Relaxed point defects in La8AgMg3Si8 (P4/m)

Each is one defect in a periodic cell, named by the atoms that it adds and removes. Nearby atoms may have rearranged, and its site needn't be the most stable one. Unless it was free, the lattice is the bulk crystal's, which may come from another functional.

One La vacancy (Ag3La23Mg9Si24, net moment 0.4 μB), relaxed in r2SCAN:
59
Lattice="7.5043 -7.5043 0 0 7.5043 9.0033 -7.5043 -7.5043 9.0033" pbc="T T T"
La 5.141 -8.819 2.233
La 6.254 -5.037 2.247
La 1.348 -2.381 2.251
Si 2.909 -8.352 4.484
Si 4.606 -6.649 4.508
Si 0.839 -4.604 4.504
Mg 3.787 -3.748 4.505
Si -0.861 -2.91 4.504
Si 2.925 -0.863 4.48
Mg -0.007 0.022 4.528
Si 6.635 -2.946 4.561
Si 0.822 2.863 4.56
La 1.329 -9.907 6.763
La -2.39 -8.858 6.761
La -5.109 -6.159 6.782
La 2.381 -6.16 6.754
La -1.344 -5.112 6.795
La 1.342 -2.381 6.773
La -2.408 -1.351 6.769
La 5.131 -1.344 6.769
La 2.4 1.349 6.768
La -1.341 2.377 6.816
Ag 0.045 -7.578 8.862
Si 0.81 -12.146 8.985
Mg -3.719 -11.254 9.021
Si -0.869 -10.463 8.961
Si -4.559 -8.372 9.038
Si 2.875 -8.362 8.963
Si -2.908 -6.662 9.01
Si 0.86 -4.562 9.014
Mg 3.737 -3.767 9.034
Si -0.854 -2.894 9.017
Si 2.933 -0.842 9.005
Ag -0.022 -0.047 9.024
Si -2.952 0.849 9.005
Si 4.607 0.867 9.005
Si 0.863 2.919 9.027
Si -0.844 4.593 9.031
Mg -3.858 -3.705 9.065
La -2.295 -8.847 11.232
La 2.326 -6.283 11.23
La -5.122 -6.149 11.245
La -1.351 -5.116 11.235
La 1.34 -2.377 11.237
La -2.481 -1.357 11.237
La 2.408 1.353 11.238
La -1.352 2.367 11.246
Mg -3.865 -3.702 13.445
Si -2.9 -6.668 13.483
Si 0.861 -4.597 13.478
Mg 3.744 -3.774 13.468
Si -0.845 -2.895 13.474
Mg -0.019 -0.001 13.499
Si -2.911 0.861 13.502
Mg 0.051 -7.594 13.561
Si -4.6 -0.843 13.562
La -1.349 -5.117 15.711
La -6.16 -2.394 15.792
Ag -0.018 -7.454 17.941

One Mg vacancy (Ag3La24Mg8Si24), relaxed in r2SCAN:
59
Lattice="7.5043 -7.5043 0 0 7.5043 9.0033 -7.5043 -7.5043 9.0033" pbc="T T T"
Mg 3.753 -3.778 0.026
La 5.118 -8.834 2.284
La 6.184 -5.145 2.311
La 1.314 -2.378 2.295
Si 2.854 -8.346 4.505
Si 4.486 -6.603 4.501
Si 0.824 -4.636 4.501
Mg 3.752 -3.752 4.502
Si -0.922 -3.018 4.495
Si 3.019 -0.901 4.503
La 1.32 -2.359 6.692
La -2.383 -1.332 6.689
La 2.386 1.33 6.719
La -1.314 2.378 6.708
La 1.326 -9.903 6.786
La -2.39 -8.843 6.796
La -5.121 -6.168 6.773
La 2.37 -6.162 6.781
La -1.347 -5.13 6.788
La 5.143 -1.331 6.784
Si 0.841 -12.136 9.032
Si -0.873 -10.474 9.025
Si 2.951 -8.374 8.98
Si -4.618 -8.34 9.04
Ag -7.472 -7.474 8.994
Ag 0 -7.504 9.003
Si -2.951 -6.634 9.027
Si 0.873 -4.535 8.982
Mg -3.752 -3.752 9.003
Mg 3.752 -3.726 8.977
Si -0.841 -2.872 8.975
Si 2.92 -0.861 8.993
Ag -0.033 -0.03 9.013
Si -2.886 0.836 8.967
Si 4.584 0.861 9.014
Si 0.854 2.917 8.994
Si -0.854 4.587 9.013
La 1.347 -9.879 11.219
La -2.37 -8.846 11.226
La 2.39 -6.165 11.211
La -1.326 -5.106 11.221
La 1.337 -2.38 11.233
La -2.383 -1.336 11.233
La 2.362 1.331 11.223
La -1.35 2.369 11.216
La -5.121 -6.172 11.317
Si -0.824 -10.372 13.506
Mg 0.002 -7.496 13.501
Si -2.854 -6.663 13.502
Si 0.855 -4.598 13.5
Si -6.582 -4.486 13.511
Mg -3.753 -3.72 13.507
Si -0.855 -2.906 13.51
Si -4.587 -0.855 13.505
Mg -0.002 -0.008 13.509
Si -2.918 0.855 13.505
Mg -3.751 3.72 13.503
La -1.337 -5.124 15.777
La -6.154 -2.369 15.794

One Ag vacancy (Ag2La24Mg9Si24, net moment 1.1 μB), relaxed in r2SCAN:
59
Lattice="7.5043 -7.5043 0 0 7.5043 9.0033 -7.5043 -7.5043 9.0033" pbc="T T T"
Mg 3.752 -3.752 0
La 6.182 -5.117 2.197
La 1.323 -2.38 2.191
Si 2.921 -8.361 4.486
Mg 0 -7.504 4.502
Si 4.607 -6.658 4.478
Si 0.854 -4.581 4.491
Mg -3.752 -3.752 4.502
Mg 3.75 -3.743 4.482
Si -0.851 -2.892 4.483
Si 6.652 -2.908 4.51
Si 2.907 -0.857 4.494
Mg -0.004 -0.006 4.543
La -1.353 2.369 6.748
La 1.352 -9.873 6.757
La -2.37 -8.848 6.762
La -5.115 -6.17 6.811
La 2.384 -6.166 6.761
La -1.333 -5.113 6.763
La 1.336 -2.384 6.76
La -2.38 -1.336 6.763
La 5.109 -1.335 6.798
La 2.371 1.34 6.754
Si 0.917 -11.996 9.008
Si -0.826 -10.384 9.005
Si -4.496 -8.402 9.006
Si 2.927 -8.359 9.003
Ag -0.028 -7.525 9.007
Si -2.874 -6.66 9.003
Si 0.853 -4.588 9.001
Mg 3.756 -3.775 9.004
Mg -3.756 -3.729 9.003
Si -0.853 -2.916 9.006
Si 2.874 -0.845 9.004
Ag 0.028 0.021 8.999
Si -2.927 0.854 9.003
Si 4.496 0.898 9.001
Si 0.826 2.88 9.002
Si -0.917 4.492 8.999
La -5.109 -6.169 11.208
La 2.38 -6.168 11.243
La -1.336 -5.12 11.247
La 1.333 -2.391 11.243
La -2.384 -1.338 11.245
La 5.115 -1.334 11.195
La 2.37 1.343 11.244
La 1.353 -9.873 11.259
La -2.371 -8.845 11.252
La -1.352 2.369 11.25
Mg 0.004 -7.498 13.464
Si -2.907 -6.648 13.512
Si -6.652 -4.597 13.497
Si 0.851 -4.612 13.524
Mg -3.75 -3.762 13.524
Si -0.854 -2.923 13.516
Si -4.607 -0.847 13.529
Si -2.921 0.857 13.52
La -1.323 -5.124 15.816
La -6.182 -2.387 15.81

One Si vacancy (Ag3La24Mg9Si23), relaxed in r2SCAN:
59
Lattice="7.5043 -7.5043 0 0 7.5043 9.0033 -7.5043 -7.5043 9.0033" pbc="T T T"
La 6.18 -5.109 2.211
La 1.337 -2.389 2.234
Mg 3.748 -11.245 4.496
Si 4.609 -6.657 4.501
Si 0.862 -4.594 4.508
Mg 3.751 -3.757 4.499
Si -0.841 -2.901 4.51
Si 2.894 -0.85 4.514
Mg 0.002 -0.004 4.505
Si 2.917 -8.358 4.551
La 1.339 -9.877 6.734
La -1.343 -5.132 6.745
La -2.399 -8.848 6.757
La 2.392 -6.146 6.766
La 1.335 -2.392 6.787
La -2.34 -1.328 6.778
La 5.115 -1.346 6.769
La 2.39 1.34 6.781
La -1.341 2.376 6.784
Si 0.923 -11.999 8.998
Si -0.781 -10.326 9
Si -4.611 -8.365 8.993
Ag -0.277 -7.44 9.009
Si -2.942 -6.653 9.002
Si 0.822 -4.659 9.005
Mg -3.702 -3.95 9.003
Mg 3.77 -3.775 9.006
Si -0.882 -2.978 9.007
Si 2.937 -0.857 9.011
Ag -0.027 0.106 9.019
Si -2.992 0.775 9.003
Si 4.607 0.85 9.002
Si 0.865 2.926 9.007
Mg 3.732 3.764 9
Si -0.849 4.585 9.004
Ag -0.028 7.401 8.983
La -2.404 -8.85 11.244
La -5.143 -6.177 11.237
La 2.388 -6.144 11.24
La 1.339 -2.385 11.208
La -2.343 -1.329 11.226
La 5.12 -1.346 11.239
La 2.396 1.339 11.235
La -1.341 2.376 11.228
La 1.329 -9.886 11.276
La -1.343 -5.128 11.271
Si -4.594 -0.854 13.441
Si -0.842 -10.409 13.496
Mg -0.01 -7.515 13.509
Si -2.914 -6.651 13.513
Si -6.65 -4.592 13.5
Si 0.874 -4.569 13.505
Mg -3.759 -3.757 13.513
Si -0.826 -2.883 13.507
Mg 0.009 -0.007 13.498
Si -2.911 0.841 13.496
La -1.323 -5.104 15.783
La -6.169 -2.391 15.781
La -5.14 1.329 15.761
